Relaxed surfaces of TaInS2 (P-6m2)

Miller indices refer to the conventional cell with roughly a = 3.3 Å, c = 8.0 Å. A slab's termination, or an adsorbate's site, needn't be the most stable one. Unless it was free, the lattice is the bulk crystal's, which may come from another functional.

A (0001) slab (4 In, 8 S and 4 Ta atoms), relaxed in r2SCAN+rVV10 with the first 6 atoms held:
16
Lattice="3.3203 0 0 0 5.7509 0 0 0 31.5914" pbc="T T F"
S 0 1.917 13.186
S 1.66 4.792 13.186
In 0 0 15.796
In 1.66 2.875 15.796
S 0 1.917 18.405
S 1.66 4.792 18.405
In 0 0.1 8.029
S 0 1.94 10.042
S 1.66 4.769 10.061
Ta 0 0.015 11.63
Ta 1.66 2.859 11.623
Ta 1.66 2.89 19.962
Ta 0 5.734 19.969
S 0 1.893 21.53
S 1.66 4.815 21.55
In 1.66 2.976 23.562

A (0001) slab (2 In, 4 S and 2 Ta atoms), relaxed in r2SCAN+rVV10 with the first 3 atoms held:
8
Lattice="3.3203 0 0 -1.6601 2.8754 0 0 0 28.9819" pbc="T T F"
Ta 0 0 11.623
S 0 1.917 13.186
In 0 0 15.796
In 0 0 7.603
S 0 1.917 10.051
S 0 1.917 18.353
Ta 0 0 19.926
S 0 1.917 21.466
